Relaxed structures from a DFT study of C on Si's site near the interface of SiO2 on the polar faces of 4H-SiC

They can include metastable forms and reference structures, such as a clean host or a free molecule. Learned potentials proposed many of the starting structures, and made any amorphous part.

A periodic cell (C183H16O126Si239), relaxed in HSE06:
564
Lattice="10.6704 11.089 0 -11.524 11.089 0 -0.8096 0.6209 25.9901" pbc="T T T"
C 4.058 4.631 0.523
C 3.628 15.724 0.52
C 3.168 7.624 0.646
C 0.969 5.297 0.743
C -4.946 6.863 0.722
C 6.158 6.863 0.728
C -2.826 9.031 0.718
C 8.271 9.032 0.718
C -3.561 12.136 0.749
C -6.59 12.721 0.666
C 4.509 12.722 0.665
C 2.734 18.717 0.651
C 1.885 2.374 0.793
C -1.084 3.045 0.821
C -1.914 6.066 0.824
C 0.182 8.289 0.822
C -5.794 9.817 0.798
C 5.312 9.818 0.809
C -8.783 10.561 0.785
C 2.319 10.562 0.781
C -0.673 11.204 0.786
C 10.423 11.203 0.786
C 7.537 12.133 0.76
C 1.458 13.472 0.781
C -1.51 14.142 0.81
C -4.492 14.979 0.797
C 6.604 14.978 0.796
C 0.539 16.394 0.752
C -2.341 17.159 0.83
C -0.246 19.377 0.821
Si 2.751 5.85 1.189
Si 3.2 13.987 1.249
Si 2.321 16.943 1.192
Si -4.065 10.327 1.287
Si 7.041 10.326 1.305
Si -7.898 13.983 1.254
Si -5.788 16.218 1.312
Si 5.306 16.218 1.309
Si 0.606 3.576 1.409
Si -2.362 4.317 1.41
Si -3.246 7.321 1.364
Si -6.226 8.087 1.35
Si 4.877 8.086 1.352
Si 1.894 8.819 1.361
Si -1.117 9.5 1.392
Si -7.065 11.043 1.379
Si 4.037 11.044 1.381
Si -10.07 11.743 1.414
Si 1.033 11.752 1.4
Si -4.928 13.264 1.368
Si 6.17 13.264 1.369
Si 0.178 14.671 1.407
Si -2.788 15.41 1.408
Si -3.666 18.415 1.376
Si 1.459 19.911 1.372
Si -1.544 20.588 1.382
Si -0.227 6.584 1.453
Si 9.205 12.445 1.53
Si -1.892 12.455 1.516
Si -0.659 17.68 1.468
C 2.75 5.842 3.138
C 2.32 16.934 3.139
C -3.226 7.318 3.246
C -6.228 8.075 3.232
C 4.878 8.072 3.232
C 1.905 8.806 3.246
C -4.066 10.313 3.203
C 7.05 10.31 3.226
C -7.905 13.983 3.179
C 3.194 13.988 3.175
C -5.794 16.202 3.212
C 5.298 16.2 3.207
C -1.526 20.61 3.248
C 0.618 3.606 3.283
C -2.363 4.351 3.28
C -0.223 6.571 3.304
C -1.1 9.522 3.271
C -7.066 11.035 3.255
C 4.041 11.036 3.258
C -10.065 11.743 3.296
C 1.042 11.76 3.277
C -1.923 12.478 3.348
C -4.931 13.24 3.251
C 6.168 13.238 3.251
C 0.189 14.704 3.282
C -2.789 15.449 3.277
C -0.658 17.675 3.324
C -3.638 18.417 3.264
C 1.462 19.9 3.264
C 9.175 12.46 3.368
Si 2.341 4.124 3.834
Si 4.448 6.341 3.834
Si -4.512 8.572 3.844
Si 1.914 15.216 3.833
Si 4.018 17.431 3.833
Si 0.209 1.893 3.942
Si -0.654 4.842 3.904
Si -3.662 5.591 3.863
Si 1.496 7.072 3.861
Si -1.519 7.804 3.897
Si 6.591 8.572 3.854
Si -7.504 9.31 3.878
Si 3.607 9.308 3.876
Si 0.617 10.028 3.89
Si 8.757 10.72 3.945
Si -2.374 10.751 3.909
Si -5.357 11.517 3.871
Si 5.755 11.515 3.875
Si -8.347 12.26 3.871
Si 2.762 12.268 3.867
Si -0.217 12.989 3.933
Si -3.227 13.725 3.9
Si 7.873 13.711 3.904
Si -6.215 14.475 3.854
Si 4.883 14.474 3.853
Si -1.084 15.944 3.906
Si -4.081 16.691 3.866
Si 1.068 18.162 3.869
Si -1.935 18.936 3.934
Si 0.148 21.102 3.925
C 2.343 4.125 5.741
C 4.453 6.344 5.734
C -4.522 8.566 5.741
C 6.586 8.565 5.746
C 1.918 15.215 5.74
C 4.024 17.431 5.734
C 0.201 1.901 5.808
C -0.655 4.847 5.778
C -3.654 5.584 5.752
C 1.492 7.074 5.754
C -1.519 7.808 5.777
C -7.533 9.312 5.767
C 3.609 9.304 5.767
C 0.619 10.034 5.781
C -2.378 10.757 5.786
C -5.363 11.505 5.761
C 5.783 11.493 5.762
C -8.368 12.238 5.768
C 2.77 12.259 5.767
C -0.226 12.999 5.804
C -3.228 13.728 5.778
C 7.883 13.682 5.779
C -6.213 14.471 5.751
C 4.89 14.465 5.75
C -1.091 15.979 5.78
C -4.059 16.714 5.753
C 1.069 18.16 5.758
C -1.89 19.101 5.847
C 8.877 10.609 5.855
C -0.009 21.059 5.851
Si 0.641 3.629 6.387
Si -2.364 4.342 6.376
Si 2.763 5.843 6.387
Si -0.219 6.579 6.374
Si -3.24 7.324 6.364
Si -6.235 8.07 6.373
Si 4.885 8.067 6.376
Si 1.907 8.801 6.393
Si -1.09 9.533 6.403
Si -4.088 10.277 6.4
Si 7.067 10.253 6.406
Si -7.072 11.024 6.395
Si 4.057 11.021 6.394
Si -10.088 11.726 6.415
Si 1.059 11.763 6.407
Si 9.179 12.434 6.396
Si -1.946 12.488 6.389
Si -4.94 13.226 6.381
Si 6.167 13.218 6.382
Si -7.921 13.972 6.391
Si 3.189 13.981 6.391
Si 0.209 14.738 6.385
Si -2.796 15.461 6.377
Si -5.787 16.211 6.363
Si 5.302 16.197 6.364
Si 2.335 16.933 6.388
Si -0.647 17.724 6.381
Si -3.631 18.464 6.372
Si 1.423 19.888 6.4
C -1.516 20.621 6.407
C -1.513 20.624 8.064
C -0.212 6.583 8.247
C -3.238 7.333 8.237
C -5.796 16.203 8.242
C 5.299 16.201 8.243
C -0.638 17.672 8.245
C -3.663 18.422 8.236
C 0.646 3.63 8.259
C -2.366 4.354 8.25
C 2.759 5.843 8.281
C -6.216 8.066 8.265
C 4.885 8.065 8.266
C -9.191 8.798 8.278
C 1.907 8.799 8.281
C -1.087 9.537 8.284
C -4.085 10.281 8.288
C 7.014 10.28 8.286
C -7.064 11.022 8.287
C 4.039 11.021 8.287
C -10.045 11.76 8.292
C 1.054 11.762 8.293
C -1.947 12.481 8.258
C 9.15 12.48 8.257
C -4.944 13.215 8.26
C 6.154 13.215 8.26
C -7.912 13.973 8.285
C 3.188 13.975 8.287
C 0.217 14.722 8.259
C -2.793 15.447 8.251
C 2.333 16.931 8.281
Si -1.055 3.104 8.846
Si -1.936 6.115 8.821
Si -1.483 14.196 8.848
Si -4.533 14.947 8.833
Si 6.564 14.946 8.834
Si -2.361 17.205 8.818
Si -0.244 19.405 8.845
Si -3.207 20.141 8.848
Si 1.053 5.347 8.911
Si -4.936 6.833 8.886
Si -7.912 7.566 8.914
Si 3.188 7.567 8.916
Si 0.198 8.302 8.901
Si -2.802 9.046 8.902
Si -5.79 9.785 8.921
Si 5.311 9.783 8.919
Si -8.766 10.523 8.91
Si 2.334 10.524 8.914
Si -0.664 11.268 8.908
Si -3.65 12.008 8.916
Si 7.449 12.007 8.91
Si -6.642 12.741 8.939
Si 4.457 12.741 8.94
Si -9.616 13.49 8.922
Si 1.483 13.493 8.923
Si -7.49 15.697 8.914
Si 3.607 15.698 8.918
Si 0.627 16.439 8.909
Si -5.36 17.923 8.885
Si -1.095 22.335 8.853
C -1.043 3.091 10.703
C -1.935 6.12 10.667
C -1.47 14.182 10.705
C -4.542 14.936 10.681
C 6.556 14.937 10.681
C -2.362 17.207 10.661
C -0.245 19.397 10.748
C 1.051 5.342 10.816
C -4.934 6.831 10.78
C -7.907 7.568 10.815
C 3.193 7.568 10.818
C 0.194 8.295 10.788
C -2.802 9.045 10.794
C -5.789 9.784 10.822
C 5.311 9.783 10.819
C -8.768 10.525 10.794
C 2.329 10.525 10.8
C -11.768 11.258 10.757
C -0.668 11.275 10.796
C -3.646 12.012 10.823
C 7.45 12.013 10.814
C -9.617 13.498 10.823
C 1.481 13.501 10.827
C -7.486 15.698 10.818
C 3.611 15.698 10.821
C 0.625 16.434 10.813
C -5.357 17.921 10.777
C -3.212 20.139 10.755
C -6.644 12.739 10.865
C 4.453 12.74 10.865
Si -2.364 4.353 11.084
Si -2.792 15.443 11.083
Si -1.508 1.418 11.431
Si -5.326 5.093 11.383
Si 2.764 5.843 11.449
Si -0.259 6.561 11.392
Si -3.216 7.298 11.383
Si -9.208 8.801 11.396
Si 1.897 8.8 11.415
Si -1.084 9.543 11.391
Si -4.078 10.28 11.436
Si 7.027 10.279 11.417
Si -10.057 11.76 11.386
Si 1.046 11.766 11.404
Si -4.919 13.254 11.447
Si 6.179 13.254 11.444
Si -5.752 16.183 11.382
Si 2.337 16.933 11.448
Si -0.687 17.657 11.373
Si -3.637 18.393 11.364
Si -1.511 20.632 11.376
Si 0.603 3.621 11.451
Si -6.199 8.061 11.458
Si 4.901 8.061 11.458
Si -7.076 10.998 11.474
Si 4.024 10.998 11.476
Si -1.937 12.515 11.451
Si -7.925 13.99 11.495
Si 3.174 13.991 11.497
Si 0.176 14.713 11.452
C -2.357 4.338 12.806
C -2.786 15.427 12.805
C -10.054 11.765 13.244
C -1.508 20.646 13.243
C -5.28 5.08 13.261
C -0.287 6.53 13.291
C -3.198 7.267 13.276
C -9.225 8.794 13.272
C 1.877 8.796 13.288
C -1.082 9.558 13.259
C -4.079 10.28 13.323
C 7.023 10.277 13.307
C 1.049 11.767 13.259
C -5.707 16.171 13.259
C -0.712 17.625 13.274
C -3.622 18.362 13.259
C -1.513 1.448 13.408
C 0.563 3.625 13.401
C 2.783 5.858 13.352
C -6.18 8.055 13.397
C 4.919 8.055 13.397
C -7.08 10.979 13.395
C 4.02 10.979 13.398
C -1.942 12.542 13.425
C -4.904 13.268 13.376
C 6.195 13.266 13.373
C 0.136 14.717 13.402
C 2.356 16.948 13.35
C -7.944 14.011 13.454
C 3.155 14.011 13.458
Si -0.904 4.79 13.836
Si -3.459 5.434 13.783
Si -1.503 7.813 13.838
Si -1.331 15.886 13.829
Si -3.886 16.53 13.775
Si -1.929 18.904 13.824
Si -2.74 2.878 13.859
Si -6.543 6.297 13.912
Si 4.554 6.298 13.913
Si 1.42 7.071 13.888
Si 6.665 8.526 13.942
Si -10.483 10.045 13.864
Si 0.616 10.046 13.877
Si -2.37 10.775 13.923
Si 8.73 10.773 13.91
Si -8.368 12.235 13.947
Si -3.169 13.973 13.866
Si 0.991 18.161 13.879
Si 0.222 1.87 13.977
Si 2.244 4.196 14.035
Si -4.435 8.525 13.953
Si -7.547 9.213 14.019
Si 3.555 9.214 14.027
Si -5.357 11.519 13.959
Si 5.745 11.517 13.954
Si 2.734 12.236 13.957
Si -0.203 12.963 13.987
Si -6.177 14.505 13.952
Si 4.922 14.503 13.953
Si 1.818 15.286 14.035
C -2.376 4.401 15.122
C -2.804 15.506 15.119
H 1.26 7.142 15.335
H 0.826 18.234 15.326
O -6.305 6.161 15.54
O 4.792 6.162 15.541
O -1.56 7.942 15.467
O -10.432 10.21 15.509
O 0.667 10.214 15.521
O 8.737 10.509 15.539
O -1.983 19.031 15.454
O 0.419 1.651 15.636
O -4.106 8.56 15.582
O 6.994 8.559 15.571
O -7.783 8.936 15.636
O 3.325 8.938 15.645
O -2.364 10.511 15.553
O -5.464 11.537 15.575
O 5.646 11.533 15.571
O -8.582 12.114 15.575
O 2.523 12.114 15.586
O -0.001 12.746 15.646
O -6.013 14.72 15.581
O 5.087 14.719 15.582
O 1.987 4.485 15.651
O 1.56 15.574 15.65
Si -2.611 9.001 16.117
Si -3.034 20.089 16.106
H -2.393 4.439 16.207
Si -10.004 11.628 16.202
Si 1.099 11.631 16.212
H -2.82 15.55 16.204
Si -6.342 16.004 16.508
Si 4.755 16.003 16.508
H -0.711 1.763 17.078
Si 2.396 5.136 17.086
O 2.44 6.75 17.079
Si -8.03 8.247 17.099
Si 3.071 8.246 17.105
Si -5.312 11.842 17.139
Si 5.789 11.84 17.136
H -1.134 12.854 17.084
Si 1.969 16.225 17.085
O 2.011 17.839 17.076
O -4.083 12.867 17.325
O 7.02 12.863 17.324
O -7.648 15.66 17.392
O 3.448 15.66 17.392
O -4.832 5.279 17.643
O -5.259 16.366 17.643
O -2.348 8.943 17.684
O -6.647 12.553 17.736
O 4.455 12.555 17.73
O -2.772 20.029 17.673
O -6.574 8.196 17.785
O 4.524 8.192 17.794
O -9.882 11.488 17.803
O 1.217 11.49 17.812
O -1.083 1.552 17.942
O -5.039 10.41 17.857
O 6.057 10.408 17.855
O -1.516 12.631 17.942
O -9.028 9.095 18.05
O 2.071 9.095 18.054
O 1.507 4.595 18.323
O 1.08 15.683 18.322
Si -2.923 13.246 18.383
Si 8.176 13.248 18.383
O -2.389 3.781 18.508
O -2.811 14.867 18.505
Si -5.528 9.073 18.631
Si 5.571 9.073 18.634
O -2.155 6.48 18.709
O -2.581 17.568 18.702
Si -2.714 7.988 18.928
Si -9.624 10.32 18.925
Si 1.473 10.318 18.931
Si -3.137 19.076 18.921
O -4.325 8.074 19.031
O -4.747 19.165 19.03
Si -6.98 13.309 19.134
Si 4.12 13.309 19.129
Si -5.228 5.039 19.237
Si -5.654 16.128 19.237
O -8.539 13.699 19.272
O 2.56 13.7 19.27
O -6.05 14.576 19.404
O 5.049 14.576 19.401
Si -2.411 5.074 19.483
Si -2.835 16.162 19.479
Si 1.882 3.717 19.647
Si 1.456 14.806 19.646
H -6.278 5.937 19.707
O 0.069 10.018 19.659
H -6.702 17.027 19.709
O -0.358 21.113 19.655
O -3.351 12.551 19.78
O 7.749 12.552 19.78
O -6.236 9.558 19.985
O 4.865 9.559 19.989
O -3.888 5.231 20.124
O -8.586 10.662 20.142
O 2.512 10.658 20.148
O -4.311 16.318 20.122
O 0.526 3.015 20.183
O 0.1 14.103 20.182
O -2.476 19.685 20.247
O -2.056 8.597 20.256
O -6.567 12.256 20.277
O 4.531 12.254 20.271
O -1.323 4.849 20.649
O -1.747 15.94 20.644
Si -7.04 10.769 20.661
Si 4.058 10.77 20.662
Si -1.009 9.686 20.815
Si -1.434 20.776 20.811
O 2.434 4.659 20.875
O 2.006 15.75 20.873
Si -0.516 3.599 21.29
O -1.853 10.974 21.311
O 9.243 10.972 21.309
Si -2.851 12.252 21.28
Si 8.248 12.252 21.28
Si -0.943 14.688 21.288
O -1.55 2.455 21.737
O -1.979 13.546 21.735
O 1.059 6.696 21.772
O 0.628 17.786 21.772
O -0.246 9.005 22.072
O -0.671 20.097 22.068
Si 1.658 5.243 22.179
O -6.58 10.687 22.213
O 4.516 10.693 22.215
O -4.176 12.028 22.206
O 6.923 12.028 22.207
Si 1.228 16.333 22.177
O 0.414 4.216 22.486
O -0.014 15.305 22.484
Si 0.197 7.632 22.772
Si -0.231 18.724 22.771
Si -5.475 11.529 23.064
Si 5.624 11.532 23.065
O -1.118 6.785 23.233
O -1.549 17.882 23.236
O 2.537 5.488 23.516
O 2.106 16.579 23.515
O -6.304 12.653 23.847
O 4.8 12.661 23.847
O -2.267 4.46 24.147
O 1.149 7.922 24.055
O -2.69 15.557 24.14
O 0.72 19.015 24.054
O -1.339 2.036 24.346
O -6.028 5.999 24.333
O -7.169 8.189 24.301
O -4.426 8.249 24.313
O 3.936 8.188 24.3
O -4.932 10.652 24.295
O 6.162 10.651 24.296
O -1.766 13.125 24.345
O -7.398 14.789 24.252
O 3.695 14.791 24.253
O -6.45 17.086 24.339
O -4.85 19.338 24.313
O -8.719 10.122 24.366
O 2.381 10.119 24.362
O -2.387 10.382 24.366
O -11.1 11.251 24.363
O 0 11.253 24.362
O -8.9 12.676 24.398
O 2.204 12.673 24.391
O -2.817 21.472 24.369
Si -1.504 5.875 24.503
Si -1.933 16.973 24.507
Si -7.845 16.261 24.625
Si 3.249 16.264 24.623
Si -5.785 7.518 24.847
Si -8.664 8.568 24.791
Si 2.439 8.565 24.788
Si -7.443 13.291 24.771
Si 3.657 13.293 24.77
Si 5.318 7.517 24.85
Si -3.785 9.678 24.854
Si 7.309 9.679 24.855
Si -9.602 11.327 24.934
Si 1.5 11.326 24.929
Si -1.465 11.633 24.914
Si 9.63 11.633 24.916
Si -2.298 3.119 25.086
Si -2.726 14.215 25.077
O -0.098 5.661 25.323
O -0.529 16.768 25.33
O -2.539 6.766 25.383
O -4.076 13.235 25.365
O 7.026 13.223 25.374
O -2.971 17.859 25.388
H 0.99 2.994 25.689
H -0.646 8.864 25.718
H -6.634 10.448 25.696
H 4.484 10.453 25.707
H 0.564 14.103 25.678
H -5.272 15.588 25.693
H 5.826 15.587 25.692
H -1.064 19.941 25.718
